Relaxed structures from a DFT study of a free-standing (101) film of 6 cation layers cut from tetragonal (P42/nmc) ZrO2; indexed on a 3.6 × 3.6 × 5.2 Å cell, bare, doped with 1 La for Zr and 1 interstitial H per 45 Å² cell

They can include metastable forms, forms that only their symmetry keeps from distorting, and reference structures, such as a clean host or a free molecule. Many lattices were held, and may come from another functional. Learned potentials proposed many of the starting structures, and made any amorphous part.

A film (1 H, 1 La, 48 O and 23 Zr atoms), relaxed in r2SCAN+rVV10:
73
Lattice="7.1895 0 0 3.5947 6.3247 0 0 0 31.7" pbc="T T F"
O 3.625 0.281 6.99
O 7.215 0.281 6.995
O 5.379 3.778 7.195
O 8.976 3.776 7.196
Zr 3.59 4.724 7.814
Zr 7.184 4.726 7.814
Zr 1.753 1.467 7.931
Zr 5.348 1.463 7.93
O 3.571 2.351 8.501
O 7.165 2.357 8.493
O 5.401 5.914 8.747
O 8.99 5.912 8.749
O 3.595 4.508 9.9
O 7.188 4.507 9.903
O 1.772 1.722 10.151
O 5.375 1.721 10.152
Zr 3.573 2.617 10.75
Zr 7.167 2.621 10.743
Zr 5.377 5.74 10.807
Zr 8.971 5.741 10.808
O 3.58 0.302 11.373
O 7.174 0.292 11.395
O 5.381 3.846 11.651
O 8.984 3.846 11.651
O 7.179 2.424 12.836
O 3.585 2.419 12.851
O 5.386 5.992 13.135
O 8.967 5.992 13.135
Zr 3.582 0.542 13.72
Zr 7.177 0.546 13.71
Zr 5.383 3.681 13.74
Zr 8.972 3.681 13.739
O 7.178 4.537 14.337
O 3.583 4.563 14.302
O 1.768 1.8 14.612
O 5.399 1.8 14.612
O 3.583 0.362 15.783
O 7.179 0.365 15.819
O 5.363 3.942 16.075
O 8.993 3.941 16.076
Zr 3.584 4.806 16.64
Zr 1.774 1.611 16.692
Zr 5.394 1.611 16.693
Zr 7.179 4.801 16.692
O 7.178 2.537 17.222
O 3.584 2.474 17.3
O 5.437 6.058 17.572
O 8.919 6.059 17.572
O 3.583 4.683 18.692
O 7.179 4.632 18.809
O 1.732 1.837 19.009
O 5.435 1.837 19.01
Zr 3.584 2.763 19.51
Zr 7.179 2.743 19.65
Zr 5.381 5.876 19.664
Zr 8.977 5.876 19.664
O 3.583 0.523 20.228
O 7.179 0.369 20.371
O 5.277 3.951 20.425
O 9.079 3.95 20.426
O 3.584 2.643 21.616
O 7.178 2.766 21.697
O 5.646 5.82 22.094
O 8.714 5.821 22.091
Zr 3.584 0.836 22.495
Zr 5.32 3.732 22.523
Zr 9.037 3.732 22.523
La 7.179 0.596 22.898
O 3.584 4.53 23.367
O 1.985 1.862 23.464
O 5.184 1.862 23.465
O 7.18 4.245 23.803
H 7.181 3.924 24.71

A film (1 H, 1 La, 48 O and 23 Zr atoms), relaxed in r2SCAN+rVV10:
73
Lattice="7.1895 0 0 3.5947 6.3247 0 0 0 31.7" pbc="T T F"
O 3.642 0.271 6.992
O 7.236 0.272 6.988
O 5.423 3.767 7.189
O 9.015 3.767 7.189
Zr 3.628 4.715 7.808
Zr 7.223 4.714 7.809
Zr 1.812 1.454 7.928
Zr 5.406 1.453 7.928
O 3.619 2.347 8.489
O 7.213 2.341 8.498
O 5.426 5.902 8.745
O 9.026 5.902 8.745
O 3.629 4.496 9.899
O 7.224 4.497 9.896
O 1.827 1.71 10.148
O 5.414 1.71 10.148
Zr 3.621 2.61 10.74
Zr 7.216 2.606 10.746
Zr 5.42 5.728 10.804
Zr 9.016 5.728 10.804
O 3.623 0.279 11.392
O 7.218 0.29 11.37
O 5.428 3.834 11.647
O 9.013 3.834 11.648
O 3.624 2.412 12.832
O 7.22 2.407 12.847
O 5.414 5.979 13.131
O 9.022 5.979 13.131
Zr 3.623 0.534 13.704
Zr 7.218 0.53 13.716
Zr 5.418 3.67 13.736
Zr 9.018 3.669 13.737
O 3.623 4.524 14.335
O 7.218 4.551 14.298
O 1.844 1.788 14.608
O 5.403 1.788 14.607
O 3.624 0.353 15.813
O 7.218 0.351 15.778
O 5.438 3.93 16.073
O 8.996 3.93 16.072
Zr 7.217 4.796 16.638
Zr 1.838 1.601 16.687
Zr 5.406 1.602 16.686
Zr 3.622 4.789 16.687
O 3.622 2.526 17.217
O 7.218 2.462 17.298
O 5.365 6.049 17.568
O 9.07 6.049 17.568
O 7.217 4.673 18.689
O 3.624 4.622 18.804
O 1.88 1.828 19.009
O 5.366 1.828 19.008
Zr 7.218 2.753 19.508
Zr 3.624 2.735 19.653
Zr 5.422 5.868 19.661
Zr 9.014 5.868 19.659
O 7.217 0.512 20.226
O 3.624 0.358 20.371
O 5.522 3.942 20.425
O 8.913 3.943 20.424
O 7.218 2.634 21.613
O 3.623 2.755 21.698
O 5.158 5.812 22.094
O 9.28 5.81 22.097
Zr 7.218 0.828 22.494
Zr 5.481 3.723 22.525
Zr 8.954 3.723 22.524
La 3.623 0.586 22.9
O 7.218 4.519 23.368
O 1.628 1.853 23.465
O 5.619 1.853 23.464
O 3.625 4.23 23.806
H 3.626 3.907 24.712

A film (1 H, 1 La, 48 O and 23 Zr atoms), relaxed in r2SCAN+rVV10:
73
Lattice="7.1895 0 0 3.5947 6.3247 0 0 0 31.8" pbc="T T F"
O 3.563 0.248 7.022
O 7.137 0.246 7.017
O 5.392 3.75 7.219
O 8.985 3.738 7.225
Zr 3.588 4.691 7.841
Zr 7.179 4.691 7.841
Zr 1.832 1.443 7.96
Zr 5.425 1.419 7.953
O 3.609 2.323 8.523
O 7.199 2.319 8.524
O 5.371 5.884 8.771
O 8.969 5.877 8.781
O 3.585 4.473 9.929
O 7.178 4.473 9.927
O 1.808 1.693 10.177
O 5.4 1.685 10.183
Zr 3.607 2.586 10.774
Zr 7.197 2.585 10.774
Zr 5.394 5.709 10.829
Zr 8.988 5.71 10.842
O 3.592 0.263 11.412
O 7.196 0.265 11.41
O 5.388 3.818 11.675
O 8.981 3.812 11.681
O 3.608 2.39 12.87
O 7.175 2.39 12.871
O 5.393 5.949 13.171
O 8.989 5.968 13.164
Zr 3.59 0.514 13.749
Zr 7.197 0.515 13.75
Zr 8.987 3.649 13.766
Zr 5.393 3.656 13.76
O 3.588 4.513 14.357
O 7.198 4.515 14.357
O 1.798 1.784 14.632
O 5.392 1.768 14.646
O 3.546 0.334 15.823
O 7.24 0.334 15.822
O 5.393 3.919 16.097
O 8.987 3.888 16.129
Zr 1.799 1.593 16.738
Zr 5.392 1.629 16.707
Zr 3.594 4.774 16.691
Zr 7.191 4.774 16.692
O 3.616 2.469 17.319
O 7.171 2.469 17.317
O 8.986 6.058 17.513
O 5.393 6.019 17.625
O 3.532 4.612 18.776
O 7.248 4.614 18.781
O 1.801 1.863 19.034
O 5.393 1.8 19.113
Zr 8.995 5.837 19.575
Zr 3.589 2.717 19.702
Zr 7.197 2.713 19.689
Zr 5.396 5.848 19.696
O 3.574 0.425 20.287
O 7.224 0.426 20.282
O 8.991 3.936 20.503
O 5.374 3.973 20.506
O 9.003 6.025 21.731
O 3.469 2.538 21.83
O 7.287 2.551 21.791
O 5.4 6.216 22.117
Zr 3.743 0.56 22.511
Zr 7.083 0.589 22.523
Zr 8.99 3.89 22.572
La 5.391 3.785 22.909
O 3.357 4.917 23.423
O 7.43 4.923 23.419
O 5.393 1.444 23.535
O 1.676 2.029 23.826
H 1.652 2.124 24.783

A film (1 H, 1 La, 48 O and 23 Zr atoms), relaxed in r2SCAN+rVV10:
73
Lattice="7.1895 0 0 3.5947 6.3247 0 0 0 31.1" pbc="T T F"
O 3.671 0.226 7.02
O 7.259 0.227 7.027
O 5.406 3.723 7.231
O 9.007 3.726 7.228
Zr 3.622 4.671 7.847
Zr 7.218 4.675 7.849
Zr 1.765 1.414 7.961
Zr 5.362 1.415 7.965
O 3.591 2.295 8.538
O 7.192 2.307 8.523
O 5.44 5.865 8.781
O 9.023 5.861 8.786
O 3.634 4.455 9.93
O 7.217 4.453 9.941
O 1.794 1.667 10.191
O 5.403 1.676 10.185
Zr 3.595 2.564 10.784
Zr 7.194 2.568 10.786
Zr 5.407 5.693 10.841
Zr 8.997 5.689 10.843
O 7.199 0.232 11.435
O 3.613 0.257 11.404
O 5.407 3.793 11.69
O 9.022 3.801 11.687
O 3.594 2.372 12.888
O 7.225 2.373 12.869
O 5.428 5.941 13.171
O 8.987 5.927 13.19
Zr 3.614 0.502 13.767
Zr 7.207 0.489 13.754
Zr 5.412 3.645 13.762
Zr 9.022 3.637 13.782
O 3.635 4.516 14.343
O 7.206 4.458 14.421
O 5.416 1.772 14.628
O 1.793 1.748 14.659
O 3.603 0.322 15.817
O 7.139 0.299 15.826
O 9.081 3.894 16.124
O 5.367 3.865 16.175
Zr 1.857 1.594 16.725
Zr 5.476 1.619 16.703
Zr 7.226 4.724 16.699
Zr 3.63 4.795 16.765
O 7.262 2.503 17.169
O 3.652 2.361 17.482
O 8.952 6.018 17.544
O 5.341 6.056 17.562
O 7.229 4.588 18.819
O 3.435 4.554 18.929
O 5.62 1.777 19.076
O 1.796 1.985 19.291
Zr 8.906 5.832 19.568
Zr 3.804 2.606 19.733
La 5.344 5.902 19.915
Zr 7.276 2.83 20.006
O 3.821 0.622 20.57
O 5.448 3.68 20.845
O 6.756 0.089 20.893
O 8.427 4.354 20.973
O 3.26 2.822 21.809
O 7.672 2.196 21.946
H 8.321 5.46 21.94
O 5.411 6.056 22.429
Zr 6.907 0.463 22.829
Zr 3.405 1.07 22.812
Zr 5.207 3.898 22.926
O 8.515 5.867 22.851
Zr 8.775 3.64 23.081
O 5.312 1.86 23.383
O 3.477 4.79 23.627
O 6.941 4.045 23.824
O 2.196 1.994 24.08

A film (1 H, 1 La, 48 O and 23 Zr atoms), relaxed in r2SCAN+rVV10:
73
Lattice="7.1895 0 0 3.5947 6.3247 0 0 0 31.1" pbc="T T F"
O 3.652 0.218 7.025
O 7.211 0.229 7.045
O 5.37 3.728 7.237
O 8.973 3.712 7.247
Zr 3.59 4.667 7.857
Zr 7.179 4.673 7.86
Zr 1.728 1.429 7.981
Zr 5.332 1.395 7.969
O 3.564 2.285 8.549
O 7.149 2.309 8.537
O 5.409 5.865 8.787
O 8.987 5.852 8.798
O 3.598 4.45 9.937
O 7.186 4.452 9.953
O 1.757 1.674 10.195
O 5.369 1.659 10.203
Zr 3.568 2.56 10.792
Zr 7.152 2.567 10.797
Zr 5.371 5.683 10.846
Zr 8.959 5.692 10.855
O 7.17 0.227 11.443
O 3.565 0.256 11.413
O 5.374 3.795 11.697
O 8.988 3.791 11.695
O 3.6 2.37 12.895
O 7.165 2.369 12.878
O 5.385 5.923 13.194
O 8.945 5.936 13.176
Zr 3.57 0.499 13.772
Zr 7.168 0.483 13.756
Zr 5.353 3.632 13.792
Zr 8.965 3.638 13.768
O 3.552 4.511 14.351
O 7.171 4.455 14.423
O 1.781 1.767 14.634
O 5.398 1.743 14.663
O 3.592 0.315 15.822
O 7.243 0.297 15.827
O 5.298 3.887 16.126
O 9.008 3.86 16.178
Zr 1.71 1.613 16.709
Zr 5.331 1.589 16.731
Zr 7.151 4.72 16.699
Zr 3.556 4.791 16.765
O 7.116 2.498 17.181
O 3.534 2.356 17.482
O 5.427 6.011 17.544
O 9.046 6.051 17.564
O 7.154 4.587 18.818
O 3.758 4.545 18.928
O 1.571 1.764 19.081
O 5.392 1.979 19.287
Zr 5.476 5.825 19.568
Zr 3.387 2.599 19.735
La 9.041 5.897 19.917
Zr 7.104 2.827 19.998
O 3.373 0.614 20.572
O 8.934 3.673 20.841
O 0.439 0.066 20.898
O 5.957 4.345 20.971
O 3.932 2.816 21.809
O 6.709 2.181 21.935
H 6.064 5.453 21.941
O 8.971 6.044 22.429
Zr 0.287 0.453 22.83
Zr 3.788 1.06 22.81
Zr 9.18 3.889 22.922
O 5.872 5.855 22.854
Zr 5.611 3.628 23.075
O 1.882 1.85 23.376
O 3.719 4.78 23.628
O 7.445 4.028 23.819
O 5.002 1.981 24.075

A film (1 H, 1 La, 48 O and 23 Zr atoms), relaxed in r2SCAN+rVV10:
73
Lattice="7.1895 0 0 3.5947 6.3247 0 0 0 30.9" pbc="T T F"
O 3.578 0.268 7.002
O 7.18 0.265 6.998
O 5.363 3.76 7.204
O 8.954 3.768 7.199
Zr 3.565 4.712 7.82
Zr 7.161 4.71 7.816
Zr 1.753 1.443 7.937
Zr 5.344 1.456 7.942
O 3.554 2.343 8.501
O 7.157 2.336 8.508
O 5.367 5.898 8.757
O 8.968 5.899 8.755
O 3.575 4.492 9.913
O 7.16 4.493 9.903
O 1.766 1.702 10.164
O 5.354 1.714 10.155
Zr 3.556 2.604 10.761
Zr 7.158 2.606 10.75
Zr 5.36 5.726 10.818
Zr 8.956 5.723 10.812
O 3.569 0.276 11.395
O 7.151 0.29 11.388
O 5.373 3.826 11.664
O 8.954 3.836 11.655
O 3.546 2.408 12.848
O 7.19 2.415 12.856
O 5.353 5.98 13.135
O 8.963 5.958 13.154
Zr 3.568 0.526 13.726
Zr 7.155 0.538 13.715
Zr 5.368 3.67 13.745
Zr 8.939 3.663 13.755
O 7.139 4.543 14.339
O 3.571 4.514 14.36
O 1.783 1.771 14.632
O 5.37 1.802 14.594
O 3.655 0.356 15.789
O 7.142 0.359 15.784
O 5.372 3.877 16.14
O 8.922 3.908 16.073
Zr 3.548 4.795 16.614
Zr 1.734 1.624 16.7
Zr 5.306 1.604 16.692
Zr 7.148 4.812 16.733
O 3.51 2.511 17.316
O 7.13 2.395 17.392
O 8.971 6.012 17.527
O 5.466 6.081 17.479
O 3.601 4.699 18.71
O 7.31 4.536 18.861
O 5.204 1.734 19.032
O 1.768 1.954 19.241
Zr 9.071 5.81 19.615
Zr 6.977 2.608 19.71
Zr 3.536 2.908 19.651
La 5.458 5.9 19.865
O 6.964 0.6 20.555
O 5.263 3.662 20.717
O 9.547 4.257 20.824
O 7.616 6.264 20.917
H 2.196 1.789 21.467
O 3.065 2.108 21.746
O 7.491 2.807 21.708
O 5.342 6.046 22.342
Zr 7.264 0.972 22.767
Zr 5.518 3.894 22.803
Zr 3.914 0.359 22.862
Zr 9.12 3.759 22.929
O 9.366 5.845 23.063
O 5.377 1.88 23.176
O 7.222 4.722 23.602
O 3.792 3.957 23.673
O 1.343 1.996 23.902

A film (1 H, 1 La, 48 O and 23 Zr atoms), relaxed in r2SCAN+rVV10:
73
Lattice="7.1895 0 0 3.5947 6.3247 0 0 0 31" pbc="T T F"
O 6.973 0.23 7.023
O 3.553 0.297 7.139
O 8.949 3.733 7.307
O 5.399 3.808 7.265
Zr 3.578 4.729 7.925
Zr 7.145 4.7 7.904
Zr 5.441 1.384 8.007
Zr 1.894 1.539 8.046
O 7.197 2.288 8.627
O 3.634 2.419 8.562
O 5.276 5.944 8.817
O 8.971 5.868 8.878
O 7.098 4.493 9.956
O 3.586 4.506 10.055
O 1.854 1.728 10.243
O 5.367 1.69 10.261
Zr 3.626 2.618 10.853
Zr 7.19 2.594 10.851
Zr 5.388 5.732 10.883
Zr 9.004 5.75 10.931
O 7.199 0.357 11.419
O 3.59 0.231 11.545
O 8.885 3.842 11.748
O 5.438 3.827 11.763
O 3.564 2.434 12.879
O 7.18 2.399 13.022
O 5.322 5.971 13.233
O 9.052 5.981 13.231
Zr 3.585 0.521 13.807
Zr 5.409 3.688 13.833
Zr 8.963 3.679 13.817
Zr 7.193 0.533 13.858
O 7.188 4.632 14.299
O 3.586 4.477 14.512
O 1.951 1.79 14.706
O 5.207 1.792 14.699
O 7.179 0.587 15.887
O 3.579 0.344 15.986
O 5.697 3.687 16.401
O 8.665 3.684 16.417
Zr 1.854 1.619 16.776
Zr 5.321 1.611 16.764
La 3.582 4.758 16.998
Zr 7.182 4.931 17.108
O 3.595 2.384 17.602
O 7.177 1.972 17.943
O 5.443 6.144 17.911
O 8.904 6.142 17.905
H 7.185 1.096 18.357
O 7.149 4.545 19.089
O 3.542 4.656 19.352
O 1.832 1.874 19.648
O 5.357 1.825 19.665
Zr 3.603 2.729 20.081
Zr 5.415 5.898 20.106
Zr 9.014 5.923 20.136
Zr 7.181 2.751 20.21
O 7.226 0.48 20.713
O 3.594 0.358 20.755
O 5.471 4.024 21
O 8.778 4.061 21.06
O 3.54 2.639 22.104
O 7.088 2.547 22.265
O 5.399 6.125 22.386
O 9.035 6.237 22.385
Zr 7.298 0.634 22.993
Zr 3.654 0.759 22.988
Zr 5.362 3.785 23.083
Zr 8.934 3.794 23.102
O 3.563 4.767 23.709
O 7.187 4.762 23.716
O 1.769 1.881 23.896
O 5.122 1.963 23.977

A film (1 H, 1 La, 48 O and 23 Zr atoms), relaxed in r2SCAN+rVV10:
73
Lattice="7.1895 0 0 3.5947 6.3247 0 0 0 31" pbc="T T F"
O 3.139 0.102 6.981
O 8.963 3.905 7.207
O 7.125 0.308 7.265
O 5.313 3.658 7.349
Zr 3.508 4.634 7.897
Zr 7.167 4.709 7.981
Zr 1.808 1.231 8.064
Zr 5.539 1.605 8.122
O 3.563 2.207 8.644
O 7.283 2.495 8.609
O 8.706 5.994 8.838
O 5.354 5.766 9.004
O 3.294 4.432 9.885
O 7.183 4.509 10.196
O 5.487 1.739 10.26
O 1.741 1.619 10.353
Zr 3.57 2.594 10.85
Zr 7.239 2.61 10.937
Zr 8.973 5.699 10.878
Zr 5.486 5.776 11.068
O 3.655 0.421 11.521
O 7.168 0.154 11.596
O 5.147 3.832 11.727
O 9.079 3.796 11.824
O 7.106 2.587 12.965
O 3.56 2.456 13.061
O 5.661 5.719 13.387
O 8.677 5.702 13.539
Zr 5.299 3.613 13.818
Zr 9.009 3.65 13.921
La 7.154 0.462 14.087
Zr 3.583 0.681 14.057
O 3.603 4.412 14.724
O 1.87 1.809 14.966
O 5.227 1.819 14.993
O 7.106 3.991 14.961
H 7.057 4.959 15.162
O 3.466 0.003 15.998
O 7.153 0.344 16.434
O 9.013 3.865 16.693
O 5.325 3.826 16.84
Zr 1.765 1.575 17.121
Zr 5.436 1.635 17.181
Zr 3.569 4.746 17.189
Zr 7.176 4.686 17.348
O 3.559 2.24 17.777
O 7.215 2.485 17.806
O 5.498 6.069 18.109
O 8.808 6.066 18.087
O 3.572 4.593 19.236
O 7.169 4.579 19.389
O 5.404 1.864 19.534
O 1.754 1.816 19.6
Zr 3.57 2.684 20.118
Zr 7.182 2.675 20.205
Zr 8.929 5.83 20.176
Zr 5.376 5.858 20.191
O 3.576 0.442 20.771
O 7.131 0.374 20.801
O 9.011 3.949 21.041
O 5.377 3.961 21.073
O 7.24 2.512 22.242
O 3.601 2.558 22.179
O 5.359 6.153 22.449
O 8.917 6.07 22.453
Zr 7.066 0.583 23.016
Zr 3.512 0.728 23.052
Zr 5.396 3.742 23.134
Zr 8.978 3.729 23.131
O 3.587 4.722 23.743
O 7.158 4.653 23.766
O 5.411 1.834 23.936
O 1.962 1.898 24.019

A film (1 H, 1 La, 48 O and 23 Zr atoms), relaxed in r2SCAN+rVV10:
73
Lattice="7.1895 0 0 3.5947 6.3247 0 0 0 30.9" pbc="T T F"
O 3.423 0.206 7.017
O 7.21 0.297 7.175
O 5.421 3.708 7.334
O 9.063 3.822 7.277
Zr 3.616 4.685 7.928
Zr 7.245 4.728 7.95
Zr 1.919 1.348 8.017
Zr 5.57 1.549 8.07
O 3.662 2.263 8.647
O 7.319 2.423 8.59
O 8.911 5.948 8.844
O 5.452 5.851 8.897
O 3.563 4.474 9.968
O 7.23 4.482 10.099
O 5.532 1.771 10.245
O 1.836 1.67 10.285
Zr 3.675 2.564 10.875
Zr 7.309 2.598 10.851
Zr 9.048 5.704 10.907
Zr 5.484 5.75 10.972
O 3.702 0.368 11.37
O 7.217 0.238 11.541
O 9.118 3.785 11.798
O 5.291 3.867 11.837
H 3.763 4.596 12.88
O 7.181 2.459 12.954
O 3.701 2.321 13.095
O 5.52 6.205 13.135
O 8.956 5.965 13.242
Zr 3.66 0.486 13.905
Zr 7.261 0.529 13.884
Zr 5.487 3.419 13.947
Zr 8.905 3.646 13.901
O 3.696 4.636 13.854
O 7.129 4.557 14.45
O 1.608 1.824 14.805
O 5.651 1.627 14.877
O 0.288 0.042 15.885
O 3.584 0.604 15.989
O 9.272 4.014 15.973
O 5.088 3.734 16.121
Zr 1.736 1.485 16.87
La 7.182 4.735 16.919
Zr 5.199 1.67 17.025
Zr 3.578 4.778 17.11
O 7.173 2.358 17.45
O 3.422 2.485 17.723
O 5.328 6.023 17.912
O 9.064 6.065 17.869
O 3.586 4.623 19.17
O 5.355 1.941 19.262
O 7.125 4.594 19.29
O 1.715 1.751 19.471
Zr 3.521 2.681 20.037
Zr 7.15 2.662 19.982
Zr 8.972 5.773 20.028
Zr 5.357 5.843 20.057
O 3.636 0.458 20.608
O 7.095 0.42 20.656
O 9.02 3.905 20.868
O 5.208 3.924 20.961
O 7.143 2.589 22.011
O 3.434 2.474 22.141
O 5.384 6.158 22.241
O 8.957 5.982 22.288
Zr 3.661 0.553 22.844
Zr 7.189 0.713 22.887
Zr 5.307 3.726 22.995
Zr 8.93 3.693 22.978
O 3.568 4.667 23.62
O 7.102 4.696 23.604
O 5.351 1.776 23.741
O 1.491 1.867 23.883

A film (1 H, 1 La, 48 O and 23 Zr atoms), relaxed in r2SCAN+rVV10:
73
Lattice="7.1895 0 0 3.5947 6.3247 0 0 0 31" pbc="T T F"
O 3.254 0.214 7.02
O 7.138 0.306 7.201
O 5.277 3.704 7.307
O 8.958 3.717 7.298
Zr 3.497 4.672 7.927
Zr 7.12 4.714 7.938
Zr 1.789 1.384 8.024
Zr 5.448 1.536 8.079
O 7.139 2.45 8.612
O 3.582 2.232 8.705
O 8.785 5.928 8.76
O 5.352 5.802 8.897
O 3.382 4.486 9.955
O 7.232 4.48 10.073
O 1.663 1.675 10.249
O 5.458 1.606 10.319
Zr 3.544 2.532 10.901
Zr 7.166 2.627 10.9
Zr 5.352 5.725 10.904
Zr 8.902 5.717 10.87
O 3.486 0.353 11.306
O 5.293 3.806 11.637
O 7.171 0.13 11.669
O 9.011 3.779 11.811
O 3.549 2.292 13.047
O 7.24 2.358 13.07
O 8.757 6.041 13.108
O 5.392 6.066 13.517
Zr 6.962 0.394 13.795
Zr 8.948 3.614 13.867
La 5.354 3.653 14.005
Zr 3.548 0.539 14.189
O 3.279 4.69 14.649
O 7.411 4.633 14.846
O 5.491 1.427 15.054
O 2.077 2.012 15.077
H 4.878 6.146 15.62
O 0.5 0.248 16.004
O 3.486 0.389 16.329
O 5.362 3.915 16.497
O 8.961 3.851 16.878
Zr 1.836 1.703 17.145
Zr 5.313 1.654 17.111
Zr 7.16 4.785 17.072
Zr 3.551 4.744 17.218
O 7.117 2.359 17.697
O 3.656 2.557 17.791
O 9.204 6.142 17.898
O 5.37 6.026 18.073
O 7.341 4.633 19.171
O 3.548 4.643 19.274
O 5.363 1.796 19.545
O 1.815 1.919 19.452
Zr 7.172 2.729 20.021
Zr 3.598 2.737 20.139
Zr 5.356 5.868 20.098
Zr 9.007 5.885 20.118
O 3.539 0.406 20.735
O 7.221 0.484 20.698
O 5.429 3.975 20.904
O 9.085 3.99 21.042
O 7.207 2.623 22.078
O 3.748 2.52 22.182
O 8.992 6.211 22.338
O 5.342 6.037 22.412
Zr 3.485 0.575 22.921
Zr 7.147 0.803 22.972
Zr 5.417 3.751 23.042
Zr 9.043 3.785 23.081
O 3.592 4.651 23.723
O 7.243 4.765 23.668
O 1.841 1.846 23.817
O 5.678 1.95 23.98

A film (1 H, 1 La, 48 O and 23 Zr atoms), relaxed in r2SCAN+rVV10:
73
Lattice="7.1895 0 0 3.5947 6.3247 0 0 0 31.1" pbc="T T F"
O 3.83 1.035 7.001
O 9.217 4.065 7.083
O 7.248 0.584 7.306
O 5.469 3.783 7.325
Zr 5.491 1.72 7.935
Zr 3.7 4.892 7.918
Zr 2.058 1.611 7.996
Zr 7.395 4.698 8.037
O 7.557 2.791 8.621
O 5.813 6.026 8.608
O 8.902 5.939 8.815
O 3.542 2.748 8.861
O 5.628 1.863 10.013
O 3.863 5 9.972
O 1.802 1.561 10.302
O 7.155 4.684 10.256
Zr 3.712 2.673 10.922
Zr 7.325 2.675 10.893
Zr 9.096 5.845 10.854
Zr 5.517 5.87 10.872
O 3.902 0.665 11.508
O 9.271 3.891 11.495
O 7.082 0.521 11.701
O 5.317 3.713 11.796
O 5.589 6.096 12.938
O 7.524 2.697 12.963
O 3.371 2.509 13.236
O 8.911 5.74 13.319
Zr 7.242 0.536 13.765
Zr 5.428 3.681 13.84
Zr 3.658 0.566 13.886
Zr 9.049 3.755 13.89
O 5.553 1.718 14.279
O 3.824 4.811 14.347
O 7.041 4.668 14.629
O 1.575 1.419 14.906
H 9.363 6.112 15.623
O 6.557 0.17 16.036
O 3.808 0.692 16.074
O 9.232 3.742 16.066
O 5.135 3.483 16.387
Zr 1.888 1.583 16.877
La 7.138 4.693 16.98
Zr 3.599 4.636 17.177
Zr 5.308 1.603 17.261
O 5.163 5.999 17.547
O 7.293 2.293 17.663
O 3.382 2.476 17.954
O 8.981 5.813 18.106
O 5.373 1.823 19.346
O 3.762 4.581 19.255
O 6.9 4.497 19.452
O 1.746 1.434 19.656
Zr 7.224 2.497 20.047
Zr 8.97 5.638 20.13
Zr 3.535 2.543 20.194
Zr 5.318 5.694 20.235
O 6.994 0.347 20.822
O 3.731 0.352 20.802
O 9.014 3.725 20.796
O 5.043 3.715 21.186
O 7.188 2.517 22.1
O 3.217 2.266 22.318
O 5.342 6.005 22.321
O 8.961 5.656 22.481
Zr 3.682 0.307 22.957
Zr 7.14 0.638 23.017
Zr 8.909 3.502 23.093
Zr 5.255 3.611 23.175
O 5.309 1.579 23.756
O 3.555 4.437 23.843
O 7.003 4.595 23.775
O 1.283 1.731 24.099

A film (1 H, 1 La, 48 O and 23 Zr atoms), relaxed in r2SCAN+rVV10:
73
Lattice="7.1895 0 0 3.5947 6.3247 0 0 0 31" pbc="T T F"
O 6.785 0.084 6.98
O 5.431 3.893 7.208
O 3.592 0.3 7.273
O 8.968 3.647 7.359
Zr 7.162 4.625 7.903
Zr 3.635 4.696 7.986
Zr 5.469 1.223 8.065
Zr 2.01 1.602 8.128
O 3.756 2.488 8.609
O 7.22 2.185 8.658
O 5.172 5.984 8.834
O 9.014 5.761 9.015
O 6.946 4.417 9.883
O 3.649 4.49 10.208
O 1.963 1.739 10.266
O 5.39 1.615 10.37
Zr 7.226 2.572 10.874
Zr 5.441 5.694 10.867
Zr 3.707 2.6 10.953
Zr 9.145 5.778 11.07
O 7.316 0.409 11.469
O 3.63 0.153 11.614
O 8.77 3.839 11.746
O 5.573 3.801 11.841
O 3.574 2.622 12.98
O 7.213 2.396 13.107
O 9.334 5.725 13.423
O 5.103 5.696 13.595
Zr 8.927 3.633 13.82
Zr 5.482 3.655 13.922
La 3.606 0.461 14.096
Zr 7.223 0.644 14.199
O 7.244 4.426 14.701
O 5.467 1.834 15.007
O 1.742 1.863 15.016
O 3.562 3.991 15.052
H 3.521 3.116 15.468
O 7.182 0.235 16.17
O 3.595 0.353 16.442
O 5.457 3.916 16.707
O 8.948 3.888 16.836
Zr 1.827 1.64 17.209
Zr 5.399 1.625 17.187
Zr 7.196 4.785 17.237
Zr 3.611 4.786 17.301
O 3.628 2.526 17.749
O 7.191 2.352 17.847
O 5.272 6.098 18.13
O 9.11 6.107 18.131
O 7.167 4.649 19.286
O 3.598 4.615 19.369
O 1.852 1.884 19.552
O 5.375 1.891 19.579
Zr 7.212 2.728 20.132
Zr 3.613 2.733 20.207
Zr 5.408 5.877 20.213
Zr 9.035 5.877 20.203
O 3.631 0.419 20.826
O 7.217 0.484 20.78
O 5.379 3.997 21.09
O 8.947 3.986 21.058
O 3.54 2.559 22.246
O 7.164 2.593 22.2
O 9.047 6.122 22.464
O 5.411 6.176 22.472
Zr 3.698 0.637 23.03
Zr 7.263 0.761 23.061
Zr 8.983 3.768 23.148
Zr 5.372 3.777 23.158
O 3.608 4.691 23.788
O 7.191 4.757 23.758
O 1.647 1.927 24.02
O 5.35 1.876 23.963
